Relaxed structures: TiN(001) on Si-ended Ti3SiC2(0001) (312 MAX structure)

The metal film is strained to fit the substrate, and the learned potential PET-MAD placed it. DFT then relaxed the substrate's upper half and the film's two nearest planes, with the rest of the film rigid.

The substrate's slab alone (48 C, 24 Si and 72 Ti atoms), relaxed in r2SCAN+rVV10:
144
Lattice="-4.5923 -7.9541 0 10.7154 -2.6514 0 0 0 35.8532" pbc="T T F"
Ti 0.001 -8.837 5.5
Ti 3.063 -8.837 5.5
Ti 6.124 -8.837 5.5
Ti -1.53 -6.186 5.5
Ti 1.532 -6.186 5.5
Ti 4.593 -6.186 5.5
Ti 7.655 -6.186 5.5
Ti 0.001 -3.534 5.5
Ti 3.063 -3.534 5.5
Ti 6.124 -3.534 5.5
Ti 9.186 -3.534 5.5
Ti 1.532 -0.883 5.5
C 4.593 -9.721 6.531
C -3.061 -7.069 6.531
C 0.001 -7.069 6.531
C 3.062 -7.069 6.531
C 6.124 -7.069 6.531
C -1.53 -4.418 6.531
C 1.532 -4.418 6.531
C 4.593 -4.418 6.531
C 7.655 -4.418 6.531
C 0.001 -1.767 6.531
C 3.062 -1.767 6.531
C 6.124 -1.767 6.531
Ti -1.53 -7.953 7.865
Ti 1.532 -7.953 7.865
Ti 4.593 -7.953 7.865
Ti -3.061 -5.302 7.865
Ti 0.001 -5.302 7.865
Ti 3.062 -5.302 7.865
Ti 6.124 -5.302 7.865
Ti -1.53 -2.651 7.865
Ti 1.532 -2.651 7.865
Ti 4.593 -2.651 7.865
Ti 7.655 -2.651 7.865
Ti 0.001 0.001 7.865
C 0 -8.837 9.128
C 3.062 -8.837 9.128
C 6.123 -8.837 9.128
C -1.53 -6.186 9.128
C 1.531 -6.186 9.128
C 4.593 -6.186 9.128
C 7.654 -6.186 9.128
C 0 -3.534 9.128
C 3.062 -3.534 9.128
C 6.124 -3.534 9.128
C 9.185 -3.534 9.128
C 1.531 -0.883 9.128
Ti 4.592 -9.721 10.231
Ti -3.061 -7.07 10.231
Ti 0 -7.07 10.231
Ti 3.062 -7.07 10.231
Ti 6.123 -7.07 10.231
Ti -1.531 -4.418 10.231
Ti 1.531 -4.418 10.231
Ti 4.592 -4.418 10.231
Ti 7.654 -4.418 10.231
Ti 0 -1.767 10.231
Ti 3.062 -1.767 10.231
Ti 6.123 -1.767 10.231
Si -1.531 -7.954 12.272
Si 1.531 -7.954 12.272
Si 4.592 -7.954 12.272
Si -3.061 -5.303 12.272
Si 0 -5.303 12.272
Si 3.062 -5.303 12.272
Si 6.123 -5.303 12.272
Si -1.531 -2.651 12.272
Si 1.531 -2.651 12.272
Si 4.592 -2.651 12.272
Si 7.654 -2.651 12.272
Si 0 0 12.272
Ti 4.59 -9.725 14.302
Ti -3.057 -7.071 14.303
Ti -0.001 -7.069 14.307
Ti 3.06 -7.071 14.3
Ti 6.13 -7.068 14.3
Ti -1.528 -4.419 14.303
Ti 1.528 -4.423 14.303
Ti 4.597 -4.422 14.3
Ti 7.656 -4.42 14.306
Ti 0 -1.77 14.302
Ti 3.066 -1.765 14.299
Ti 6.125 -1.766 14.3
C 0.002 -8.834 15.409
C 3.06 -8.839 15.413
C 6.125 -8.835 15.399
C -1.526 -6.186 15.416
C 1.527 -6.187 15.416
C 4.596 -6.189 15.402
C 7.659 -6.184 15.414
C -0.001 -3.539 15.418
C 3.063 -3.535 15.397
C 6.127 -3.536 15.408
C 9.182 -3.538 15.413
C 1.534 -0.885 15.404
Ti 4.595 -7.953 16.658
Ti -1.528 -7.946 16.7
Ti 1.525 -7.947 16.684
Ti -3.049 -5.3 16.685
Ti -0.007 -5.307 16.704
Ti 3.059 -5.311 16.683
Ti 6.131 -5.293 16.699
Ti 9.18 -5.301 16.686
Ti 1.537 -2.654 16.662
Ti 4.6 -2.656 16.675
Ti 7.647 -2.655 16.695
Ti -0.002 -0.007 16.679
C 6.133 -7.071 17.947
C 4.61 -4.416 17.946
C 0 -1.755 17.949
C 3.059 -1.777 17.946
C 4.597 -9.743 17.959
C -3.047 -7.066 17.956
C 3.054 -7.059 17.955
C -1.54 -4.419 17.999
C 1.543 -4.45 17.97
C 7.644 -4.406 18.048
C 6.116 -1.761 17.958
C -0.014 -7.056 18.062
Ti 0.011 -8.871 19.047
Ti 3.093 -8.822 19.019
Ti 6.129 -8.826 19.004
Ti 4.593 -6.206 19.027
Ti 0.042 -3.51 19.023
Ti 3.079 -3.536 19.022
Ti 1.525 -0.904 19.043
Ti 1.524 -6.202 19.138
Ti 7.669 -6.192 19.093
Ti 9.182 -3.558 19.109
Ti 6.079 -3.485 19.139
Ti -1.582 -6.158 19.154
Si 4.197 -2.486 21.12
Si 1.519 -8.885 21.185
Si 4.715 -8.099 21.165
Si 7.159 -7.71 21.184
Si -3.05 -7.303 21.183
Si 4.877 -4.687 21.178
Si -1.426 -3.196 21.231
Si 1.649 -2.854 21.172
Si 3.204 -6.303 21.337
Si 0.327 -4.844 21.28
Si 8.101 -2.216 21.253
Si 0.045 -1.146 21.396

The substrate's slab alone (48 C, 24 Si and 72 Ti atoms), relaxed in r2SCAN+rVV10:
144
Lattice="-4.5923 -7.9541 0 10.7154 -2.6514 0 0 0 35.8532" pbc="T T F"
Ti 0.001 -8.837 5.5
Ti 3.063 -8.837 5.5
Ti 6.124 -8.837 5.5
Ti -1.53 -6.186 5.5
Ti 1.532 -6.186 5.5
Ti 4.593 -6.186 5.5
Ti 7.655 -6.186 5.5
Ti 0.001 -3.534 5.5
Ti 3.063 -3.534 5.5
Ti 6.124 -3.534 5.5
Ti 9.186 -3.534 5.5
Ti 1.532 -0.883 5.5
C 4.593 -9.721 6.531
C -3.061 -7.069 6.531
C 0.001 -7.069 6.531
C 3.062 -7.069 6.531
C 6.124 -7.069 6.531
C -1.53 -4.418 6.531
C 1.532 -4.418 6.531
C 4.593 -4.418 6.531
C 7.655 -4.418 6.531
C 0.001 -1.767 6.531
C 3.062 -1.767 6.531
C 6.124 -1.767 6.531
Ti -1.53 -7.953 7.865
Ti 1.532 -7.953 7.865
Ti 4.593 -7.953 7.865
Ti -3.061 -5.302 7.865
Ti 0.001 -5.302 7.865
Ti 3.062 -5.302 7.865
Ti 6.124 -5.302 7.865
Ti -1.53 -2.651 7.865
Ti 1.532 -2.651 7.865
Ti 4.593 -2.651 7.865
Ti 7.655 -2.651 7.865
Ti 0.001 0.001 7.865
C 0 -8.837 9.128
C 3.062 -8.837 9.128
C 6.123 -8.837 9.128
C -1.53 -6.186 9.128
C 1.531 -6.186 9.128
C 4.593 -6.186 9.128
C 7.654 -6.186 9.128
C 0 -3.534 9.128
C 3.062 -3.534 9.128
C 6.124 -3.534 9.128
C 9.185 -3.534 9.128
C 1.531 -0.883 9.128
Ti 4.592 -9.721 10.231
Ti -3.061 -7.07 10.231
Ti 0 -7.07 10.231
Ti 3.062 -7.07 10.231
Ti 6.123 -7.07 10.231
Ti -1.531 -4.418 10.231
Ti 1.531 -4.418 10.231
Ti 4.592 -4.418 10.231
Ti 7.654 -4.418 10.231
Ti 0 -1.767 10.231
Ti 3.062 -1.767 10.231
Ti 6.123 -1.767 10.231
Si -1.531 -7.954 12.272
Si 1.531 -7.954 12.272
Si 4.592 -7.954 12.272
Si -3.061 -5.303 12.272
Si 0 -5.303 12.272
Si 3.062 -5.303 12.272
Si 6.123 -5.303 12.272
Si -1.531 -2.651 12.272
Si 1.531 -2.651 12.272
Si 4.592 -2.651 12.272
Si 7.654 -2.651 12.272
Si 0 0 12.272
Ti 4.592 -9.722 14.297
Ti -3.061 -7.07 14.297
Ti 0 -7.07 14.297
Ti 3.062 -7.07 14.297
Ti 6.123 -7.07 14.297
Ti -1.531 -4.419 14.297
Ti 1.531 -4.419 14.297
Ti 4.592 -4.419 14.297
Ti 7.654 -4.419 14.297
Ti 0 -1.768 14.297
Ti 3.062 -1.768 14.297
Ti 6.123 -1.768 14.297
C 0 -8.838 15.407
C 3.061 -8.838 15.407
C 6.123 -8.838 15.407
C -1.531 -6.186 15.407
C 1.531 -6.186 15.407
C 4.592 -6.186 15.407
C 7.654 -6.186 15.407
C 0 -3.535 15.407
C 3.061 -3.535 15.407
C 6.123 -3.535 15.407
C 9.184 -3.535 15.407
C 1.531 -0.884 15.407
Ti -1.531 -7.954 16.686
Ti 1.531 -7.954 16.686
Ti 4.592 -7.954 16.686
Ti -3.061 -5.303 16.686
Ti 0 -5.303 16.686
Ti 3.062 -5.303 16.686
Ti 6.123 -5.303 16.686
Ti -1.531 -2.651 16.686
Ti 1.531 -2.651 16.686
Ti 4.592 -2.651 16.686
Ti 7.654 -2.651 16.686
Ti 0 0 16.686
C 4.592 -9.721 17.97
C -3.062 -7.07 17.97
C 0 -7.07 17.97
C 3.062 -7.07 17.97
C 6.123 -7.07 17.97
C -1.531 -4.419 17.97
C 1.531 -4.419 17.97
C 4.592 -4.419 17.97
C 7.654 -4.419 17.97
C 0 -1.767 17.97
C 3.062 -1.767 17.97
C 6.123 -1.767 17.97
Ti 0 -8.838 19.074
Ti 3.061 -8.838 19.074
Ti 6.123 -8.838 19.074
Ti -1.531 -6.186 19.074
Ti 1.531 -6.186 19.074
Ti 4.592 -6.186 19.074
Ti 7.654 -6.186 19.074
Ti 0 -3.535 19.074
Ti 3.061 -3.535 19.074
Ti 6.123 -3.535 19.074
Ti 9.184 -3.535 19.074
Ti 1.53 -0.884 19.074
Si 6.121 -10.604 21.218
Si -1.532 -7.952 21.218
Si 1.529 -7.952 21.218
Si 4.591 -7.952 21.218
Si 7.652 -7.952 21.218
Si -0.002 -5.301 21.218
Si 3.06 -5.301 21.218
Si 6.121 -5.301 21.218
Si 9.183 -5.301 21.218
Si 1.529 -2.65 21.218
Si 4.591 -2.65 21.218
Si 7.652 -2.65 21.218

The strained film alone (44 N and 44 Ti atoms), relaxed in r2SCAN+rVV10:
88
Lattice="-4.5923 -7.9541 0 10.7154 -2.6514 0 0 0 35.8532" pbc="T T F"
N 2.685 -8.907 23.45
N -1.629 -8.666 23.45
N 4.911 -6.979 23.45
N 0.597 -6.738 23.45
N -3.717 -6.497 23.45
N 7.138 -5.05 23.45
N 2.824 -4.809 23.45
N -1.49 -4.568 23.45
N 9.364 -3.122 23.45
N 5.051 -2.881 23.45
N 0.737 -2.64 23.45
Ti 4.842 -9.027 23.609
Ti 0.528 -8.786 23.609
Ti 7.069 -7.099 23.609
Ti 2.755 -6.858 23.609
Ti -1.559 -6.617 23.609
Ti 4.981 -4.93 23.609
Ti 0.667 -4.689 23.609
Ti 7.208 -3.002 23.609
Ti 2.894 -2.761 23.609
Ti -1.42 -2.52 23.609
Ti 0.806 -0.591 23.609
N 4.842 -9.027 25.608
Ti 2.685 -8.907 25.618
N 0.528 -8.786 25.608
Ti -1.629 -8.666 25.618
N 7.069 -7.099 25.608
Ti 4.912 -6.979 25.618
N 2.755 -6.858 25.608
Ti 0.598 -6.738 25.618
N -1.559 -6.617 25.608
Ti -3.716 -6.497 25.618
Ti 7.138 -5.05 25.618
N 4.981 -4.93 25.608
Ti 2.824 -4.809 25.618
N 0.667 -4.689 25.608
Ti -1.49 -4.568 25.618
Ti 9.365 -3.122 25.618
N 7.208 -3.002 25.608
Ti 5.051 -2.881 25.618
N 2.894 -2.761 25.608
Ti 0.737 -2.64 25.618
N -1.42 -2.52 25.608
N 0.807 -0.591 25.608
Ti 4.841 -9.027 27.737
N 2.684 -8.907 27.737
Ti 0.527 -8.786 27.737
N -1.63 -8.666 27.737
Ti 7.068 -7.099 27.737
N 4.911 -6.979 27.737
Ti 2.754 -6.858 27.737
N 0.597 -6.738 27.737
Ti -1.56 -6.617 27.737
N -3.717 -6.497 27.737
N 7.137 -5.05 27.737
Ti 4.98 -4.93 27.737
N 2.823 -4.809 27.737
Ti 0.666 -4.689 27.737
N -1.491 -4.568 27.737
N 9.364 -3.122 27.737
Ti 7.207 -3.002 27.737
N 5.05 -2.881 27.737
Ti 2.893 -2.761 27.737
N 0.736 -2.64 27.737
Ti -1.421 -2.52 27.737
Ti 0.805 -0.591 27.737
N 4.841 -9.027 29.849
Ti 2.684 -8.907 29.849
N 0.527 -8.786 29.849
Ti -1.63 -8.666 29.849
N 7.068 -7.099 29.849
Ti 4.911 -6.979 29.849
N 2.754 -6.858 29.849
Ti 0.597 -6.738 29.849
N -1.56 -6.617 29.849
Ti -3.717 -6.497 29.849
Ti 7.137 -5.05 29.849
N 4.98 -4.93 29.849
Ti 2.823 -4.809 29.849
N 0.666 -4.689 29.849
Ti -1.491 -4.568 29.849
Ti 9.364 -3.122 29.849
N 7.207 -3.002 29.849
Ti 5.05 -2.881 29.849
N 2.893 -2.761 29.849
Ti 0.736 -2.64 29.849
N -1.421 -2.52 29.849
N 0.805 -0.591 29.849
